Relaxed structures from a DFT study of these cases:
- the reaction CoI* + Cl* + HI(g) → CoI2* + HCl(g) at a top Co atom (originally bonded to 5 Cl) on CoCl2(10-14)
- the reaction CoI2* → Co vacancy + CoI2(g) at a top Co atom (originally bonded to 5 Cl) on CoCl2(10-14)
- the reaction Co* + 2 Cl* → Co vacancy + CoCl2(g) at a top Co atom (originally bonded to 5 Cl) on CoCl2(10-14)
- the reaction Co* + 2 Cl* + 2 HI(g) → Co vacancy + CoI2(g) + 2 HCl(g) at a top Co atom (originally bonded to 5 Cl) on CoCl2(10-14)
- the etch reaction CoCl2(s) + 2 HI(g) → CoI2(g) + 2 HCl(g) of bulk CoCl2 (R-3m)
- a top Co atom (originally bonded to 5 Cl) carrying 1 I (the surface has 1 Cl fewer) on CoCl2(10-14)
- a top Co atom (originally bonded to 5 Cl) carrying 2 I (the surface has 2 Cl fewer) on CoCl2(10-14)

They can include metastable forms and reference structures, such as a clean host or a free molecule. Learned potentials proposed many of the starting structures, and made any amorphous part.

A slab (Cl46Co24I2, net moment 72 μB), relaxed in r2SCAN+rVV10 with the first 18 atoms held:
72
Lattice="12.6963 0 0 4.9352 11.6979 0 0 0 27.5" pbc="T T F"
Cl 12.586 0.162 6.004
Cl 2.826 2.115 6
Cl 5.766 4.064 6.002
Cl 8.706 6.013 6.003
Cl 11.646 7.96 6.004
Cl 14.584 9.909 6.005
Cl 7.898 0.851 6.411
Cl 10.836 2.801 6.411
Cl 13.774 4.753 6.413
Cl 4.016 6.702 6.414
Cl 6.955 8.65 6.414
Cl 9.894 10.598 6.411
Co 10.335 0.365 6.519
Co 13.272 2.317 6.518
Co 3.514 4.268 6.518
Co 6.454 6.216 6.52
Co 9.395 8.165 6.52
Co 12.332 10.114 6.519
Co 7.796 1.002 8.817
Co 10.734 2.958 8.817
Co 13.665 4.916 8.826
Co 3.904 6.871 8.835
Co 6.848 8.809 8.832
Co 9.793 10.753 8.823
Cl 10.2 0.568 8.855
Cl 5.413 1.406 8.861
Cl 13.137 2.525 8.852
Cl 8.35 3.352 8.864
Cl 3.373 4.488 8.854
Cl 11.286 5.313 8.872
Cl 6.309 6.432 8.857
Cl 14.222 7.272 8.913
Cl 9.252 8.374 8.856
Cl 4.466 9.216 8.918
Cl 12.197 10.316 8.855
Cl 7.408 11.155 8.888
Cl 10.673 3.041 11.25
Cl 7.728 1.091 11.258
Co 5.351 1.517 11.299
Cl 2.958 1.953 11.272
Co 8.292 3.437 11.307
Cl 5.894 3.891 11.279
Cl 13.595 4.985 11.266
Co 11.214 5.395 11.318
Cl 8.813 5.815 11.299
Cl 3.849 6.953 11.292
Cl 11.729 7.773 11.341
Cl 6.801 8.899 11.287
Cl 9.746 10.857 11.269
Co 7.373 11.257 11.335
Co 14.144 7.334 11.373
Co 4.418 9.292 11.38
Cl 14.711 9.728 11.398
Cl 4.969 11.661 11.355
Co 2.837 2.205 13.61
Co 5.746 4.077 13.62
Co 8.69 5.956 13.646
Co 12.607 0.294 13.679
Cl 5.253 1.69 13.725
Cl 8.187 3.549 13.717
Cl 11.104 5.463 13.742
Cl 13.98 7.448 13.736
Co 11.584 7.883 13.706
Co 14.628 10.113 13.706
Cl 7.322 11.486 13.737
Cl 10.35 0.609 14.015
Cl 3.505 4.354 14.119
Cl 13.307 2.429 14.172
Cl 6.458 6.181 14.211
Cl 9.319 8.106 14.168
I 4.433 9.314 14.228
I 12.21 10.286 14.632

A slab (Cl46Co24I2, net moment 72 μB), relaxed in r2SCAN+rVV10 with the first 18 atoms held:
72
Lattice="12.6963 0 0 4.9352 11.6979 0 0 0 27.5" pbc="T T F"
Cl 12.586 0.162 6.004
Cl 2.826 2.115 6
Cl 5.766 4.064 6.002
Cl 8.706 6.013 6.003
Cl 11.646 7.96 6.004
Cl 14.584 9.909 6.005
Cl 7.898 0.851 6.411
Cl 10.836 2.801 6.411
Cl 13.774 4.753 6.413
Cl 4.016 6.702 6.414
Cl 6.955 8.65 6.414
Cl 9.894 10.598 6.411
Co 10.335 0.365 6.519
Co 13.272 2.317 6.518
Co 3.514 4.268 6.518
Co 6.454 6.216 6.52
Co 9.395 8.165 6.52
Co 12.332 10.114 6.519
Co 7.796 1.004 8.815
Co 10.738 2.951 8.818
Co 13.668 4.91 8.824
Co 3.908 6.866 8.837
Co 6.843 8.819 8.831
Co 9.791 10.754 8.824
Cl 10.203 0.569 8.857
Cl 5.413 1.406 8.868
Cl 13.136 2.52 8.856
Cl 8.354 3.356 8.857
Cl 3.374 4.48 8.852
Cl 11.287 5.303 8.869
Cl 6.313 6.436 8.856
Cl 14.224 7.267 8.905
Cl 9.249 8.378 8.854
Cl 4.463 9.219 8.932
Cl 12.197 10.317 8.854
Cl 7.403 11.161 8.9
Cl 7.74 1.103 11.254
Co 5.363 1.504 11.308
Cl 2.969 1.943 11.297
Cl 10.666 3.046 11.258
Co 8.28 3.459 11.285
Cl 5.888 3.892 11.277
Cl 13.596 4.983 11.269
Co 11.217 5.394 11.31
Cl 8.816 5.835 11.278
Cl 3.845 6.936 11.284
Cl 11.742 7.768 11.3
Cl 6.806 8.901 11.283
Cl 9.748 10.849 11.267
Co 14.15 7.332 11.351
Co 4.417 9.287 11.395
Cl 14.712 9.711 11.429
Co 7.368 11.256 11.351
Cl 4.962 11.665 11.425
Co 2.889 2.167 13.64
Co 5.769 4.083 13.623
Co 8.675 6.019 13.621
Co 11.559 7.92 13.644
Cl 5.304 1.665 13.729
Cl 8.185 3.609 13.696
Cl 11.09 5.507 13.734
Co 12.653 0.252 13.774
Cl 13.971 7.415 13.76
Co 14.464 9.875 13.776
Cl 7.36 11.449 13.758
Cl 3.538 4.327 14.144
Cl 9.315 8.167 14.144
Cl 13.369 2.405 14.213
Cl 6.451 6.212 14.195
I 4.438 9.259 14.185
Cl 12.199 10.054 14.214
I 10.146 0.64 14.482

A slab (Cl46Co24I2, net moment 72 μB), relaxed in r2SCAN+rVV10 with the first 18 atoms held:
72
Lattice="12.6963 0 0 4.9352 11.6979 0 0 0 27.5" pbc="T T F"
Cl 12.586 0.162 6.004
Cl 2.826 2.115 6
Cl 5.766 4.064 6.002
Cl 8.706 6.013 6.003
Cl 11.646 7.96 6.004
Cl 14.584 9.909 6.005
Cl 7.898 0.851 6.411
Cl 10.836 2.801 6.411
Cl 13.774 4.753 6.413
Cl 4.016 6.702 6.414
Cl 6.955 8.65 6.414
Cl 9.894 10.598 6.411
Co 10.335 0.365 6.519
Co 13.272 2.317 6.518
Co 3.514 4.268 6.518
Co 6.454 6.216 6.52
Co 9.395 8.165 6.52
Co 12.332 10.114 6.519
Co 7.799 1.001 8.82
Co 10.735 2.955 8.822
Co 13.667 4.92 8.827
Co 3.903 6.873 8.833
Co 6.841 8.816 8.827
Co 9.792 10.752 8.822
Cl 10.199 0.568 8.857
Cl 5.418 1.405 8.863
Cl 13.136 2.529 8.854
Cl 8.351 3.352 8.863
Cl 3.371 4.487 8.854
Cl 11.287 5.311 8.881
Cl 6.306 6.434 8.855
Cl 14.218 7.275 8.901
Cl 9.252 8.375 8.855
Cl 4.458 9.223 8.902
Cl 12.199 10.32 8.856
Cl 7.409 11.162 8.88
Cl 7.734 1.101 11.27
Co 5.355 1.504 11.303
Cl 2.961 1.932 11.285
Cl 10.661 3.039 11.265
Co 8.282 3.452 11.3
Cl 5.883 3.882 11.269
Cl 13.605 4.998 11.269
Co 11.226 5.389 11.328
Cl 8.824 5.822 11.284
Cl 3.844 6.959 11.276
Cl 6.794 8.906 11.269
Cl 9.742 10.852 11.267
Co 7.356 11.249 11.327
Co 14.158 7.36 11.356
Cl 11.749 7.774 11.358
Co 4.402 9.312 11.356
Cl 14.691 9.746 11.413
Cl 4.956 11.694 11.356
Co 2.899 2.195 13.616
Co 5.731 4.127 13.601
Co 8.607 5.983 13.616
Co 12.756 0.243 13.7
Cl 5.266 1.691 13.737
Cl 8.146 3.605 13.738
Co 11.519 7.835 13.705
Cl 4.359 9.439 13.75
Cl 11.098 5.465 13.752
Cl 14.058 7.449 13.75
Co 14.628 9.854 13.794
Cl 7.336 11.399 13.754
Cl 3.51 4.363 14.121
Cl 6.371 6.271 14.11
Cl 13.395 2.428 14.155
Cl 9.258 8.095 14.163
I 10.346 0.588 14.619
I 12.132 10.196 14.616
